Relaxed surfaces of Mg4VTi3N8 (R-3m)

Miller indices refer to the conventional cell with roughly a = 5.9 Å, c = 14.8 Å. A slab's termination, or an adsorbate's site, needn't be the most stable one. Unless it was free, the lattice is the bulk crystal's, which may come from another functional.

A (01-12) slab (24 Mg, 48 N, 18 Ti and 6 V atoms), relaxed in r2SCAN with the first 32 atoms held:
96
Lattice="6.0571 0 0 0.0091 11.973 0 0 0 25.4699" pbc="T T F"
N 4.521 1.508 11.606
N 4.528 4.484 11.607
N 4.526 7.495 11.606
N 4.532 10.471 11.607
Mg 0.07 0 11.664
Ti 3.098 0 11.664
N 1.673 1.503 11.721
Mg 0.072 2.994 11.664
V 3.1 2.994 11.664
N 1.68 4.479 11.721
Mg 0.074 5.987 11.664
Ti 3.103 5.987 11.664
N 1.678 7.49 11.721
Mg 0.076 8.98 11.664
V 3.105 8.98 11.664
N 1.684 10.466 11.721
N 3.058 0.001 13.739
N 3.053 2.995 13.719
N 3.063 5.988 13.739
N 3.058 8.981 13.719
Ti 1.62 1.497 13.792
Mg 4.648 1.497 13.792
N 0.182 2.993 13.844
Ti 1.622 4.491 13.792
Mg 4.651 4.491 13.792
Ti 1.624 7.484 13.792
Mg 4.653 7.484 13.792
N 0.186 8.98 13.844
Ti 1.627 10.477 13.792
Mg 4.655 10.477 13.792
N 0.187 0 13.864
N 0.191 5.986 13.864
N 1.391 1.52 7.327
Mg 3.002 3.036 7.347
N 1.38 4.602 7.34
N 1.395 7.507 7.327
Mg 3.006 9.023 7.347
N 1.384 10.588 7.34
Mg 3.018 0.082 7.358
N 4.626 1.538 7.421
N 4.674 4.605 7.398
Mg 3.022 6.069 7.358
N 4.63 7.525 7.421
N 4.679 10.592 7.398
Ti 6.057 2.838 7.499
Ti 6.061 8.824 7.499
V 0.042 5.815 7.607
V 0.046 11.802 7.607
N 6.045 5.934 9.431
N 6.05 11.921 9.431
Mg 1.552 1.494 9.54
N 6.002 2.95 9.452
N 3.125 3.002 9.503
Mg 1.557 7.48 9.54
N 6.007 8.936 9.452
N 3.13 8.989 9.503
Ti 4.476 1.552 9.559
Mg 1.561 4.46 9.561
Ti 4.489 4.487 9.577
N 3.143 5.984 9.565
Ti 4.481 7.538 9.559
Mg 1.565 10.447 9.561
Ti 4.494 10.474 9.577
N 3.148 11.97 9.565
Mg 3.158 0 15.905
N 1.585 1.495 15.859
Ti 0.197 2.993 15.936
Mg 3.162 2.994 15.877
N 1.589 4.49 15.861
Mg 3.163 5.987 15.905
N 1.59 7.481 15.859
Ti 0.201 8.979 15.936
Mg 3.166 8.98 15.877
N 1.594 10.476 15.861
N 4.75 1.498 15.986
N 4.753 4.49 15.986
V 0.205 5.984 15.991
N 4.755 7.484 15.986
N 4.758 10.476 15.986
V 0.209 11.97 15.991
N 0.107 0 17.878
Ti 4.643 1.514 17.9
Ti 4.643 4.472 17.902
N 0.111 5.986 17.878
Ti 4.647 7.5 17.9
Ti 4.647 10.459 17.902
N 0.081 2.993 17.998
N 0.086 8.979 17.998
N 3.316 0 18.129
Mg 1.716 1.505 18.058
N 3.31 2.994 18.083
Mg 1.717 4.481 18.058
N 3.32 5.987 18.129
Mg 1.72 7.492 18.058
N 3.315 8.981 18.083
Mg 1.722 10.468 18.058
